Relaxed point defects in CdZnSi2P4 (I-4)

Each is one defect in a periodic cell, named by the atoms that it adds and removes. Nearby atoms may have rearranged, and its site needn't be the most stable one. Unless it was free, the lattice is the bulk crystal's, which may come from another functional.

One interstitial H atom (Cd4HP16Si8Zn4), relaxed in r2SCAN with the lattice free:
33
Lattice="5.5294 5.5391 0.0026 5.5614 -5.5712 0.0124 16.6221 -0.0389 -10.5145" pbc="T T T"
P 20.365 4.224 -9.334
P 20.558 -1.495 -9.154
P 23.69 1.384 -9.212
P 18.144 1.443 -9.147
H 20.851 3.238 -8.412
Si 13.73 0.038 -7.862
Si 19.38 -0.013 -7.917
Zn 16.551 2.75 -7.909
Zn 17.001 -3.059 -7.55
P 15.276 -4.35 -6.608
P 12.329 -1.235 -6.643
P 17.953 -1.179 -6.6
P 15.243 1.201 -6.643
Cd 13.784 -2.79 -5.273
Si 11.026 -0.022 -5.259
Si 16.554 -0.015 -5.263
Cd 13.816 2.764 -5.239
P 12.236 -4.24 -3.895
P 15.357 -1.358 -3.911
P 9.828 -1.326 -3.871
P 12.23 1.308 -3.906
Zn 8.246 0.008 -2.653
Zn 13.799 -0.028 -2.664
Si 10.997 2.757 -2.669
Si 11.03 -2.79 -2.633
P 6.897 -1.547 -1.431
P 9.582 1.536 -1.382
P 4.014 1.562 -1.41
P 6.942 3.981 -1.406
Si 8.182 -2.807 -0.112
Cd 5.447 0.001 -0.037
Cd 11.116 0.01 -0.042
Si 8.274 2.786 -0.042

One interstitial H atom (Cd6HP24Si12Zn6, charge +1), loosely relaxed in r2SCAN:
49
Lattice="2.7633 -8.29 -5.2562 2.7633 8.29 -5.2562 8.29 -2.7633 5.2562" pbc="T T T"
Zn 5.468 -2.752 -7.881
Si 8.262 0.001 -7.891
P 4.148 1.208 -6.671
P 4.188 -4.328 -6.622
P 6.809 -1.202 -6.633
Cd 8.227 -2.779 -5.267
Si 5.413 -0.036 -5.33
Si 5.491 -5.529 -5.245
P 9.873 -1.391 -3.953
P 6.51 1.474 -4.011
P 4.291 -6.845 -3.878
P 6.717 -4.228 -3.874
P 12.243 -4.232 -3.91
P 4.295 -1.321 -3.874
P 4.258 4.272 -3.9
H 6.95 0.536 -3.08
Si 11.04 -2.813 -2.659
Zn 2.756 -5.513 -2.629
Zn 8.269 -5.535 -2.608
Si 5.519 -2.776 -2.644
Zn 2.742 0.014 -2.63
Si 5.403 2.865 -2.589
Zn 8.666 -0.275 -2.346
P 9.606 -9.498 -1.375
P 6.954 -7.106 -1.363
P 4.082 -3.971 -1.351
P 9.592 -3.979 -1.368
P 1.446 -1.551 -1.377
P 4.047 1.566 -1.358
P 9.607 1.594 -1.37
P 6.948 3.976 -1.383
P 6.956 -1.57 -1.344
Si 8.299 -8.291 -0.014
Cd 5.58 -5.522 0.009
Cd 11.034 -5.539 0.007
Si 8.287 -2.777 0.015
Si 2.756 -2.746 -0.005
Cd 5.504 0.011 0.012
Cd 11.042 0.004 0.017
Si 8.241 2.753 -0.004
Cd 11.043 5.52 0.002
P 9.478 -6.978 1.381
P 7.079 -4.072 1.393
P 3.953 -1.439 1.379
P 9.485 -1.441 1.372
P 7.056 1.445 1.376
Si 8.299 -5.517 2.623
Zn 5.51 -2.746 2.63
Si 8.275 0.001 2.623

One interstitial H atom (Cd6HP24Si12Zn6, charge -1), loosely relaxed in r2SCAN:
49
Lattice="2.7633 -8.29 -5.2562 2.7633 8.29 -5.2562 8.29 -2.7633 5.2562" pbc="T T T"
Cd 5.541 0.012 -10.43
Si 8.274 0.024 -7.865
Zn 5.438 -2.829 -7.826
P 4.073 -4.437 -6.715
P 6.81 -1.201 -6.633
P 4.201 1.213 -6.628
Si 5.455 -5.479 -5.312
Si 5.514 0.009 -5.253
Cd 2.782 2.806 -5.263
Cd 8.263 -2.738 -5.235
Si 11.029 0.019 -5.195
P 4.33 -6.802 -3.86
P 6.696 -4.203 -3.897
P 12.243 -4.197 -3.859
P 4.314 -1.332 -3.897
P 6.716 1.333 -3.871
P 4.316 4.245 -3.871
P 9.812 -1.298 -3.846
Zn 2.756 -5.496 -2.615
Zn 8.255 -5.496 -2.633
Si 5.531 -2.754 -2.63
Si 11.025 -2.761 -2.611
Zn 2.8 -0.019 -2.634
Zn 8.267 0.02 -2.595
Si 5.497 2.776 -2.626
Zn 8.254 5.572 -2.555
P 9.581 -3.973 -1.36
P 6.969 -1.551 -1.358
P 4.039 1.593 -1.39
P 6.93 3.982 -1.365
P 6.962 -7.071 -1.336
P 4.08 -3.939 -1.345
P 1.446 -1.527 -1.341
P 9.587 1.598 -1.348
P 9.546 -9.529 -1.23
Cd 11.069 -5.575 -0.05
Cd 5.537 -5.488 0.044
Si 2.763 -2.727 0.027
Si 8.306 -2.739 0.029
Cd 5.498 0.049 -0.031
Si 8.257 2.806 0.013
P 9.606 -1.483 1.344
P 7.023 1.523 1.337
P 9.474 -6.933 1.41
P 7.079 -4.027 1.424
P 3.967 -1.401 1.395
H 7.057 -1.117 1.479
Si 7.998 -0.275 2.363
Si 8.278 -5.488 2.655

One interstitial Na atom (Cd12NaP48Si24Zn12, charge +1), relaxed in r2SCAN:
97
Lattice="-8.29 -8.29 -5.2562 8.29 -8.29 -5.2562 5.5266 -5.5266 10.5125" pbc="T T T"
P 1.558 -15.131 -9.146
Zn -0.002 -13.827 -7.882
P -4.206 -12.26 -6.614
P 1.315 -12.28 -6.629
P 1.401 -17.703 -6.529
Cd 2.751 -13.836 -5.26
Si -0.008 -11.084 -5.267
Si 5.438 -10.979 -5.311
Cd -2.767 -8.304 -5.258
Si -0.013 -16.551 -5.216
Cd 2.732 -8.277 -5.233
Na 7.118 -12.45 -3.951
P 4.337 -17.883 -3.872
P 1.196 -15.248 -3.859
P -1.21 -12.38 -3.878
P 4.297 -12.376 -3.879
P 1.196 -9.777 -3.905
P -4.331 -9.742 -3.872
P 6.721 -9.717 -3.883
P -1.202 -6.855 -3.89
P 4.337 -6.858 -3.895
Si -0.009 -8.337 -2.669
Zn 2.806 -5.501 -2.67
Zn 2.73 -16.611 -2.631
Si -0.005 -13.807 -2.604
Zn -2.764 -11.059 -2.627
Zn 2.756 -11.051 -2.615
Si -5.501 -8.257 -2.635
Si 5.526 -8.287 -2.605
Zn -2.765 -5.531 -2.644
Si 5.44 -13.887 -2.536
Zn 8.421 -10.914 -2.439
P 1.571 -7.215 -1.508
P 4.095 -20.546 -1.37
P -1.449 -15.019 -1.359
P 1.448 -12.609 -1.357
P -1.44 -9.504 -1.369
P 4.11 -9.528 -1.357
P -4.059 -7.071 -1.371
P 6.974 -7.085 -1.361
P -1.46 -3.952 -1.392
P 4.021 -15.076 -1.32
P 6.943 -12.634 -1.293
Cd 0.173 -5.7 -0.258
Cd 5.531 -16.616 0.018
Si -2.765 -13.812 0.004
Si 2.735 -13.814 0.033
Si 8.3 -13.838 0.027
Cd -5.486 -11.079 0.034
Cd -0.002 -11.06 0.009
Si -2.752 -8.287 -0.003
Si 2.793 -8.339 0.013
Cd 5.526 -5.534 0.009
Si 2.76 -2.759 0.001
Cd 5.519 -11.051 0.062
P 3.961 -18.042 1.384
P 1.54 -15.142 1.388
P 7.071 -15.143 1.376
P -1.561 -12.501 1.377
P 3.953 -12.509 1.394
P 9.493 -12.497 1.375
P 1.555 -9.616 1.378
P 7.091 -9.603 1.392
P 3.968 -6.987 1.37
P -1.553 -6.95 1.362
P 1.552 -4.098 1.362
Si 2.759 -16.584 2.632
Si 8.265 -16.598 2.617
Zn -0.006 -13.813 2.638
Zn 5.518 -13.823 2.64
Zn 11.068 -13.797 2.618
Si 2.753 -11.058 2.646
Si 8.29 -11.057 2.642
Si -2.754 -11.05 2.63
Zn 0.001 -8.282 2.626
Zn 5.525 -8.29 2.645
Si 2.763 -5.545 2.63
P 9.684 -15.331 3.842
P 4.208 -15.392 3.887
P 1.314 -12.264 3.9
P 6.837 -12.26 3.883
P 4.204 -9.853 3.889
P 9.731 -9.866 3.902
P -1.309 -9.846 3.877
P 1.318 -6.735 3.894
P 4.208 -4.334 3.875
Cd -2.754 -13.816 5.25
Si -0.002 -11.051 5.254
Si 5.522 -11.059 5.253
Si 11.065 -11.065 5.258
Cd 2.761 -8.298 5.259
Cd 8.285 -8.295 5.259
P 1.199 -9.74 6.626
P 6.72 -9.745 6.628
P 4.319 -6.842 6.623
Si 5.532 -8.28 7.872
P 6.97 -7.089 9.142

One interstitial Li atom (Cd12LiP48Si24Zn12, charge +1), relaxed in r2SCAN:
97
Lattice="-8.29 -8.29 -5.2562 8.29 -8.29 -5.2562 5.5266 -5.5266 10.5125" pbc="T T T"
P 1.55 -15.122 -9.146
Zn -0.01 -13.812 -7.884
P 1.319 -17.781 -6.622
P -4.208 -12.261 -6.621
P 1.31 -12.249 -6.631
Cd 2.686 -13.826 -5.252
Si -5.521 -11.052 -5.258
Si -0.012 -11.053 -5.253
Si 5.531 -11.005 -5.248
P 4.311 -17.913 -3.879
P 1.187 -15.279 -3.868
P -1.204 -12.376 -3.882
P 4.318 -12.36 -3.866
P -4.323 -9.732 -3.884
P 1.193 -9.73 -3.892
P 6.741 -9.725 -3.873
P -1.193 -6.853 -3.907
P 4.325 -6.846 -3.885
Si -5.555 -8.294 -2.652
Zn -2.761 -5.527 -2.747
Zn 2.761 -16.584 -2.624
Si -0.009 -13.818 -2.615
Si 5.529 -13.816 -2.563
Zn -2.764 -11.059 -2.63
Zn 8.293 -11.051 -2.623
Zn 2.721 -11.03 -2.605
Si -0.002 -8.289 -2.625
Si 5.527 -8.281 -2.621
Zn 2.772 -5.527 -2.629
P 4.081 -20.548 -1.368
P -1.448 -15.031 -1.364
P 4.077 -15.03 -1.355
P 1.448 -12.621 -1.37
P 6.984 -12.607 -1.355
P -1.436 -9.507 -1.369
P 4.087 -9.5 -1.372
P -4.081 -7.108 -1.381
P 1.459 -7.098 -1.382
P 6.975 -7.083 -1.37
P -1.438 -3.947 -1.377
Li -2.76 -5.526 -0.113
Cd 5.528 -16.594 0.013
Si 2.758 -13.82 0.012
Si 8.298 -13.821 0.013
Cd 0.001 -11.073 0.005
Cd 5.521 -11.053 0.014
Si -2.765 -8.342 0.007
Si 2.77 -8.298 0.002
Si 8.281 -8.294 0.001
Cd 0.079 -5.527 0.003
Cd 5.525 -5.531 0.002
P 3.959 -18.027 1.375
P 1.554 -15.138 1.375
P 7.088 -15.138 1.373
P -1.566 -12.506 1.373
P 3.967 -12.508 1.373
P 9.496 -12.5 1.375
P 1.568 -9.624 1.36
P 7.087 -9.611 1.374
P -1.556 -6.987 1.39
P 3.964 -6.977 1.371
P 1.574 -4.068 1.388
Si 2.759 -16.58 2.633
Si 8.291 -16.576 2.633
Zn 0 -13.813 2.626
Zn 5.527 -13.819 2.629
Zn 11.058 -13.812 2.628
Si -2.761 -11.06 2.632
Si 2.769 -11.06 2.63
Si 8.294 -11.052 2.632
Zn 0.047 -8.314 2.644
Zn 5.525 -8.291 2.627
Si 2.771 -5.531 2.636
P 4.21 -15.378 3.879
P 9.733 -15.365 3.886
P 1.318 -12.257 3.886
P 6.847 -12.259 3.879
P 4.211 -9.852 3.88
P 9.742 -9.852 3.885
P -1.318 -9.843 3.876
P 1.322 -6.731 3.891
P 4.215 -4.326 3.884
Cd 2.759 -13.826 5.241
Si -0.004 -11.054 5.244
Si 5.535 -11.05 5.243
Cd 2.773 -8.292 5.245
Cd 2.759 -2.778 5.245
Cd 8.284 -13.806 5.259
Si 11.054 -11.054 5.259
Cd 8.296 -8.295 5.251
Si 5.528 -5.531 5.257
P 1.191 -9.728 6.61
P 6.736 -9.745 6.625
P 4.324 -6.851 6.629
Si 5.56 -8.281 7.864
P 6.977 -7.083 9.144
Cd 5.526 -5.525 10.503

One interstitial Li atom (Cd12LiP48Si24Zn12, atomic moments summing to 0.3 μB), relaxed in r2SCAN:
97
Lattice="-8.29 -8.29 -5.2562 8.29 -8.29 -5.2562 5.5266 -5.5266 10.5125" pbc="T T T"
P 1.566 -15.138 -9.14
Zn -0.025 -13.869 -7.909
P 1.295 -12.277 -6.67
P 1.316 -17.787 -6.634
P -4.208 -12.256 -6.624
Cd 2.757 -13.893 -5.274
Si -0.035 -11.069 -5.261
Si 5.583 -11.04 -5.273
Li 2.761 -11.061 -5.182
Cd -2.77 -8.288 -5.248
P 4.325 -17.9 -3.892
P 1.193 -15.276 -3.884
P -1.214 -12.386 -3.887
P 4.344 -12.377 -3.893
P -4.322 -9.742 -3.885
P 1.185 -9.742 -3.874
P 6.74 -9.736 -3.874
P -1.212 -6.831 -3.883
P 4.332 -6.839 -3.873
Zn 2.761 -16.591 -2.631
Si 5.534 -13.853 -2.609
Si -0.005 -13.825 -2.626
Zn -2.766 -11.055 -2.631
Zn 8.292 -11.061 -2.626
Si -5.527 -8.295 -2.631
Si 5.526 -8.305 -2.622
Si -0.006 -8.249 -2.61
Zn -2.761 -5.523 -2.631
Zn 2.768 -5.519 -2.626
Zn 2.754 -11.065 -2.542
P 4.094 -20.54 -1.359
P -1.45 -15.026 -1.366
P 4.073 -15.036 -1.366
P 1.437 -12.632 -1.36
P 6.965 -12.619 -1.382
P -1.437 -9.494 -1.381
P 4.076 -9.499 -1.365
P -4.06 -7.096 -1.394
P 1.46 -7.08 -1.369
P 6.965 -7.097 -1.372
P -1.432 -3.976 -1.384
Si 2.768 -19.342 0.006
Cd 5.529 -16.595 0.001
Si 2.76 -13.826 0.01
Si 8.283 -13.816 -0.008
Cd -0.008 -11.056 0.002
Cd 5.524 -11.064 0
Si -2.754 -8.292 -0.009
Si 2.758 -8.295 0.005
Si 8.284 -8.3 -0.008
Cd -0.001 -5.534 0
Cd 5.516 -5.535 -0.009
Si 2.764 -2.766 0.003
Cd 0.004 -0.004 0.001
P 3.966 -18.03 1.384
P 1.549 -15.136 1.377
P 7.071 -15.116 1.367
P -1.569 -12.497 1.37
P 3.958 -12.503 1.371
P 9.484 -12.494 1.364
P 1.554 -9.615 1.371
P 7.078 -9.611 1.368
P -1.558 -6.98 1.367
P 3.962 -6.975 1.365
P 1.557 -4.086 1.369
Si 2.756 -16.581 2.63
Si 8.274 -16.574 2.577
Zn -0.006 -13.811 2.63
Zn 5.52 -13.809 2.632
Zn 11.084 -13.769 2.606
Si 2.758 -11.056 2.632
Si -2.763 -11.045 2.631
Si 8.286 -11.048 2.626
Zn 0.002 -8.29 2.628
Zn 5.522 -8.286 2.625
Si 2.764 -5.529 2.628
P 4.203 -15.371 3.883
P 9.761 -15.363 3.852
P 1.318 -12.26 3.89
P 6.827 -12.244 3.881
P 9.736 -9.855 3.887
P -1.312 -9.846 3.882
P 4.204 -9.843 3.879
P 1.316 -6.732 3.887
P 4.211 -4.325 3.877
Cd 2.763 -2.765 5.247
Cd 8.287 -13.753 5.25
Si -0.004 -11.058 5.257
Si 5.515 -11.04 5.262
Cd 2.763 -8.289 5.254
Cd 8.287 -8.299 5.257
Si 5.519 -5.523 5.256
P 1.201 -9.74 6.625
P 6.728 -9.738 6.633
P 4.318 -6.84 6.63
Si 5.527 -8.281 7.884
P 6.974 -7.085 9.144

One interstitial S atom (Cd6P24SSi12Zn6, charge -2), relaxed in r2SCAN:
49
Lattice="2.7633 -8.29 -5.2562 2.7633 8.29 -5.2562 8.29 -2.7633 5.2562" pbc="T T T"
Zn 5.374 -2.947 -7.935
Si 8.161 -0.164 -7.832
Zn 5.566 2.722 -7.837
P 6.659 -1.434 -6.707
P 4.084 -4.385 -6.622
P 4.284 1.181 -6.584
P 8.896 0.488 -5.877
Si 5.451 -5.561 -5.268
Cd 8.323 -2.748 -5.261
Si 5.586 -0.06 -5.264
Si 11.028 -0.077 -5.346
Cd 2.745 -2.798 -5.188
Cd 2.857 8.179 -5.239
P 4.317 -6.902 -3.851
P 12.291 -4.27 -3.928
P 6.66 -4.193 -3.921
P 4.306 -1.277 -3.868
P 6.752 1.347 -3.911
P 4.304 4.201 -3.946
P 9.948 -1.425 -3.819
Zn 8.568 -5.139 -2.958
Zn 8.337 -0.032 -2.724
Zn 2.685 0.08 -2.7
Si 5.474 2.742 -2.684
Si 11.179 -2.797 -2.6
Si 5.518 -2.727 -2.649
S 8.733 -7.108 -1.82
P 9.681 1.578 -1.515
P 6.945 3.993 -1.492
P 4.118 -3.966 -1.387
P 1.511 -1.594 -1.426
P 6.989 -1.544 -1.408
P 4.016 1.592 -1.403
P 9.607 -9.76 -1.314
P 9.724 -3.895 -1.33
Si 8.389 2.84 -0.232
Cd 5.668 -5.444 -0.108
Cd 5.511 0.052 -0.072
Si 2.796 -2.77 -0.02
Si 8.354 -2.687 -0.021
Cd 11.006 -0.032 -0.033
P 7.179 1.571 1.05
P 7.196 -4.083 1.305
P 3.989 -1.423 1.332
P 9.539 -7.098 1.391
P 9.387 -1.322 1.408
Si 8.402 -5.571 2.536
Zn 5.536 -2.809 2.527
Si 7.908 0.143 2.716

One interstitial S atom (Cd6P24SSi12Zn6), loosely relaxed in r2SCAN:
49
Lattice="2.7633 -8.29 -5.2562 2.7633 8.29 -5.2562 8.29 -2.7633 5.2562" pbc="T T T"
Zn 5.791 -2.24 -8.226
P 6.949 -1.157 -6.587
P 4.204 1.218 -6.65
P 3.758 -4.668 -6.267
Cd 8.315 -2.817 -5.268
Si 5.536 0.029 -5.296
Si 11.023 -0.032 -5.274
Si 5.478 -5.654 -5.179
P 12.18 -4.062 -3.975
P 4.473 4.288 -4.05
P 6.716 -4.236 -3.946
P 4.341 -1.293 -3.941
P 9.775 -1.277 -3.884
P 6.713 1.339 -3.904
P 4.328 -6.95 -3.818
Zn 8.292 -5.521 -2.667
Si 5.559 -2.754 -2.712
Si 11.017 -2.697 -2.663
Zn 2.736 0.013 -2.696
Si 11.033 2.745 -2.659
Si 5.492 2.791 -2.68
Zn 8.186 5.402 -2.694
Si 5.613 -8.317 -2.616
Zn 2.771 -5.535 -2.646
Zn 8.253 0.044 -2.632
S 2.274 4.004 -2.577
P 4.141 -3.957 -1.478
P 9.426 -9.652 -1.411
P 7.017 -7.069 -1.39
P 9.573 -3.931 -1.428
P 1.46 -1.567 -1.443
P 6.951 -1.549 -1.405
P 4.025 1.578 -1.427
P 9.596 1.574 -1.372
P 6.944 3.904 -1.377
Si 2.879 -2.719 -0.137
Cd 5.521 0.064 -0.061
Cd 5.509 -5.544 -0.048
Cd 10.956 -5.397 0.039
Si 8.241 -2.773 -0.034
Cd 11.059 0.03 -0.018
Si 8.289 2.749 0.017
P 7.062 -4.116 1.33
P 9.444 -1.461 1.315
P 4.027 -1.436 1.314
P 9.479 -6.999 1.362
P 7.081 1.434 1.393
Si 8.102 -0.168 2.631
Cd 8.321 -2.735 5.162

One interstitial S atom (Cd6P24SSi12Zn6, charge +2), loosely relaxed in r2SCAN:
49
Lattice="2.7633 -8.29 -5.2562 2.7633 8.29 -5.2562 8.29 -2.7633 5.2562" pbc="T T T"
Zn 5.468 -2.867 -8.044
P 6.827 -1.347 -6.858
P 4.017 1.194 -6.869
P 4.198 -4.279 -6.596
Si 5.452 -0.047 -5.789
Cd 8.214 -2.774 -5.326
Si 11.035 -0.021 -5.292
Si 5.535 5.482 -5.252
Cd 2.769 8.256 -5.253
Si 5.402 -5.466 -5.12
S 6.478 1.709 -5.083
P 9.737 -1.313 -3.996
P 12.203 -4.239 -3.946
P 6.705 -4.141 -3.86
P 4.326 4.102 -3.919
P 4.241 -6.846 -3.826
P 4.788 -0.709 -3.668
P 6.331 0.857 -3.168
Si 10.918 -2.798 -2.796
Si 5.515 -8.318 -2.704
Zn 2.715 -5.478 -2.653
Zn 8.28 -5.512 -2.663
Si 5.617 -2.644 -2.595
Si 11.049 2.751 -2.606
Zn 8.256 5.532 -2.599
Zn 8.438 -0.105 -2.473
Zn 2.7 0.07 -2.526
Si 5.339 2.785 -2.379
P 7.021 -7.162 -1.479
P 4.097 -3.867 -1.479
P 9.611 -9.523 -1.351
P 9.547 -3.914 -1.382
P 1.463 -1.589 -1.363
P 6.952 3.937 -1.368
P 9.635 1.545 -1.347
P 7.016 -1.548 -1.23
P 3.93 1.591 -1.156
Cd 5.905 -5.285 -0.336
Cd 10.854 -5.594 -0.165
Cd 11.049 -0.076 -0.012
Si 8.261 2.717 -0.02
Si 8.309 -2.761 0.109
Cd 5.496 0.009 0.078
P 9.447 -6.969 1.361
P 7.086 -4.065 1.449
P 3.964 -1.49 1.364
P 9.505 -1.418 1.432
P 7.073 1.447 1.384
Si 8.263 0.012 2.668

One interstitial S atom (Cd6P24SSi12Zn6, charge -1, atomic moments summing to 0.6 μB), relaxed in r2SCAN:
49
Lattice="2.7633 -8.29 -5.2562 2.7633 8.29 -5.2562 8.29 -2.7633 5.2562" pbc="T T T"
Zn 5.521 -2.817 -7.873
P 6.847 -1.214 -6.657
P 4.238 1.21 -6.7
P 4.328 -4.445 -6.604
Cd 8.312 -2.753 -5.262
Si 5.523 0.005 -5.31
Cd 2.796 2.765 -5.312
Cd 2.805 -8.24 -5.223
Si 5.754 -5.594 -5.218
Si 5.493 5.557 -5.227
S 7.795 -5.918 -4.432
P 4.24 -1.286 -3.999
P 4.394 -6.796 -3.874
P 12.304 -4.222 -3.904
P 6.483 -3.846 -3.87
P 9.896 -1.308 -3.928
P 6.743 1.312 -3.944
P 4.319 4.197 -3.899
Zn 2.683 -0.106 -2.783
Zn 2.821 -5.481 -2.663
Si 11.079 -2.772 -2.69
Zn 8.324 0.025 -2.691
Si 5.501 2.691 -2.67
Si 5.528 -8.274 -2.62
Zn 8.277 5.504 -2.6
Si 5.396 -2.53 -2.543
Zn 7.891 -5.191 -2.318
P 3.983 1.421 -1.635
P 9.659 -9.499 -1.406
P 9.616 -3.947 -1.395
P 1.43 -1.547 -1.377
P 6.995 -1.466 -1.375
P 9.646 1.566 -1.435
P 6.968 3.905 -1.374
P 6.94 -7.098 -1.289
P 4.059 -3.879 -1.341
Cd 11.104 -5.616 -0.149
Si 8.355 -8.281 -0.027
Cd 5.5 -5.466 0.012
Si 8.287 -2.742 -0.044
Cd 5.54 -0.001 -0.001
Si 8.342 2.706 -0.003
P 9.545 -6.945 1.338
P 7.1 -4.048 1.35
P 9.568 -1.511 1.28
P 3.965 -1.437 1.39
P 7.336 1.359 1.461
Si 8.315 -5.511 2.582
Si 8.473 -0.101 2.601

One interstitial S atom (Cd6P24SSi12Zn6, charge +1, atomic moments summing to 0.5 μB), loosely relaxed in r2SCAN:
49
Lattice="2.7633 -8.29 -5.2562 2.7633 8.29 -5.2562 8.29 -2.7633 5.2562" pbc="T T T"
Zn 5.319 -2.795 -7.932
Si 8.282 -0.102 -7.938
Zn 5.518 2.719 -7.863
P 6.882 -1.47 -6.815
P 4.167 -4.341 -6.566
P 4.277 1.102 -6.61
Si 5.658 -0.278 -5.449
Cd 2.804 2.7 -5.278
Si 5.491 -5.538 -5.196
Cd 2.764 -2.753 -5.175
Si 11.087 -0.052 -5.216
Cd 8.286 -2.75 -5.137
P 7.262 0.689 -4.244
S 5.929 2.275 -4.195
P 4.307 -6.884 -3.854
P 12.235 -4.202 -3.927
P 4.397 -1.286 -3.881
P 4.142 4.374 -3.91
P 6.716 -4.229 -3.833
P 9.918 -1.372 -3.822
Zn 2.816 0.06 -2.659
Zn 8.291 -5.525 -2.597
Si 5.525 -2.765 -2.614
Si 11.091 -2.829 -2.604
Si 11.068 2.755 -2.612
Zn 8.485 -0.143 -2.433
Si 5.317 3.161 -2.387
P 9.617 -9.52 -1.365
P 7.002 -7.216 -1.397
P 4.066 -3.973 -1.379
P 1.49 -1.535 -1.425
P 9.613 -3.989 -1.329
P 6.98 -1.584 -1.326
P 4.077 1.629 -1.321
P 9.628 1.576 -1.329
P 7.003 4.065 -1.286
Cd 5.722 -5.438 -0.158
Si 8.309 -2.77 0.04
Si 2.74 -2.743 -0.015
Cd 0.032 -0.032 -0.016
Cd 5.557 0.039 -0.019
Si 8.261 2.746 0.018
P 4.013 -1.455 1.306
P 9.495 -6.994 1.408
P 7.097 -4.081 1.409
P 9.503 -1.425 1.387
P 7.072 1.447 1.405
Zn 5.523 -2.741 2.622
Si 8.283 -0.006 2.655

One interstitial Mg atom (Cd6MgP24Si12Zn6, charge +2), relaxed in r2SCAN:
49
Lattice="2.7633 -8.29 -5.2562 2.7633 8.29 -5.2562 8.29 -2.7633 5.2562" pbc="T T T"
Zn 5.544 -2.731 -7.857
P 4.249 -4.303 -6.602
P 6.86 -1.187 -6.618
P 4.228 1.207 -6.633
Cd 8.289 -2.74 -5.252
Si 5.537 0.007 -5.27
Cd 2.798 -8.275 -5.23
Si 5.542 -5.521 -5.236
Cd 2.781 -2.769 -5.24
Cd 2.923 2.786 -5.219
P 4.349 -6.836 -3.875
P 6.741 -4.181 -3.887
P 4.33 -1.301 -3.9
P 9.878 -1.321 -3.905
P 6.714 1.354 -3.907
P 12.294 -4.167 -3.844
P 4.356 4.264 -3.842
Zn 8.306 0.029 -2.841
Si 5.482 -2.777 -2.669
Si 5.537 -8.284 -2.619
Zn 2.798 -5.534 -2.622
Zn 8.21 -5.482 -2.574
Si 11.058 -2.747 -2.613
Zn 2.854 -0.022 -2.576
Si 5.552 2.792 -2.616
P 6.985 -7.092 -1.359
P 4.092 -3.965 -1.364
P 9.632 -3.991 -1.371
P 6.971 -1.611 -1.38
P 1.472 -1.537 -1.356
P 4.096 1.597 -1.373
P 9.648 1.633 -1.366
P 6.98 4.002 -1.354
P 9.618 -9.5 -1.342
Mg 8.312 0.006 -0.136
Si 8.311 -8.275 0.004
Cd 5.544 -5.525 -0.01
Si 8.292 -2.861 0.013
Si 2.79 -2.75 0.003
Cd 5.414 0.004 0.029
Si 8.316 2.878 0.026
P 9.535 -6.987 1.383
P 7.083 -4.11 1.402
P 3.977 -1.463 1.414
P 9.51 -1.469 1.413
P 7.102 1.488 1.413
Si 8.377 -5.51 2.598
Zn 5.551 -2.757 2.651
Si 8.309 0.01 2.742

One interstitial Mg atom (Cd6MgP24Si12Zn6), relaxed in r2SCAN:
49
Lattice="2.7633 -8.29 -5.2562 2.7633 8.29 -5.2562 8.29 -2.7633 5.2562" pbc="T T T"
Zn 5.707 -2.597 -7.735
P 4.496 0.995 -6.854
P 4.208 -4.346 -6.635
P 7.014 -1.167 -6.507
Si 5.557 -5.531 -5.262
Cd 2.779 -2.749 -5.259
Cd 13.796 -2.758 -5.249
Si 5.607 -0.007 -5.22
Si 10.966 0.004 -5.203
Cd 8.365 -2.764 -5.118
P 4.271 4.177 -3.99
P 4.336 -6.834 -3.91
P 12.284 -4.284 -3.878
P 6.723 -4.207 -3.856
P 4.326 -1.285 -3.893
P 6.751 1.37 -3.868
P 9.85 -1.272 -3.745
Zn 2.828 -5.448 -2.716
Si 11.086 -2.806 -2.655
Zn 2.743 0.054 -2.675
Si 5.467 2.782 -2.682
Si 5.557 -8.26 -2.638
Zn 8.292 -5.52 -2.614
Si 5.52 -2.736 -2.631
Zn 8.262 0.024 -2.602
Zn 8.239 5.543 -2.635
P 6.972 -7.06 -1.357
P 4.07 -3.932 -1.376
P 9.625 -3.948 -1.368
P 1.416 -1.508 -1.418
P 6.964 -1.542 -1.37
P 4.084 1.568 -1.391
P 9.575 1.613 -1.365
P 6.877 4.016 -1.403
P 9.5 -9.509 -1.302
Cd 11.176 -0.306 -0.546
Si 2.725 -2.72 -0.053
Si 8.22 2.816 -0.061
Cd 5.538 -5.479 -0.01
Si 8.314 -2.723 -0.03
Cd 5.514 0.007 0.001
Mg 10.003 1.3 1.225
P 3.945 -1.445 1.347
P 9.537 -1.333 1.287
P 9.475 -6.953 1.362
P 7.078 -4.015 1.368
P 7.085 1.449 1.378
Si 8.264 -5.493 2.585
Si 8.226 -0.081 2.683

One interstitial Mg atom (Cd6MgP24Si12Zn6, charge +1, atomic moments summing to 0.3 μB), relaxed in r2SCAN:
49
Lattice="2.7633 -8.29 -5.2562 2.7633 8.29 -5.2562 8.29 -2.7633 5.2562" pbc="T T T"
Zn 5.522 -2.767 -7.905
P 6.812 -1.181 -6.663
P 4.195 -4.317 -6.645
P 4.201 1.214 -6.646
Si 5.45 -5.517 -5.265
Cd 8.28 -2.629 -5.266
Si 5.505 0.012 -5.284
Cd 2.776 -8.29 -5.247
Cd 2.771 -2.766 -5.249
Mg 8.285 -5.528 -5.12
P 4.3 -6.828 -3.873
P 12.27 -4.203 -3.88
P 4.316 -1.296 -3.897
P 9.864 -1.3 -3.873
P 6.744 1.3 -3.919
P 4.301 4.22 -3.913
P 6.682 -4.186 -3.843
Zn 2.721 -0.093 -2.69
Si 5.515 2.747 -2.747
Si 5.517 -8.266 -2.638
Zn 2.75 -5.502 -2.63
Si 11.049 -2.769 -2.635
Si 5.489 -2.693 -2.613
Zn 8.294 0.006 -2.643
Zn 8.281 -5.526 -2.457
P 9.61 -9.501 -1.352
P 4.084 -3.947 -1.374
P 1.436 -1.562 -1.362
P 7.01 -1.568 -1.38
P 4.045 1.543 -1.414
P 9.621 1.547 -1.39
P 6.992 3.967 -1.421
P 6.959 -7.107 -1.338
P 9.623 -3.957 -1.348
Si 8.305 -8.286 0.009
Cd 5.531 -5.498 -0.005
Si 2.759 -2.765 -0.017
Si 8.308 -2.768 0.014
Cd 5.542 -0.12 0.011
Cd 11.047 -0.016 -0.011
Si 8.361 2.755 -0.007
P 9.498 -6.957 1.375
P 7.083 -4.069 1.376
P 9.532 -1.473 1.386
P 3.933 -1.447 1.387
P 7.139 1.434 1.42
Si 8.294 -5.519 2.619
Zn 5.555 -2.693 2.579
Si 8.334 -0.082 2.647
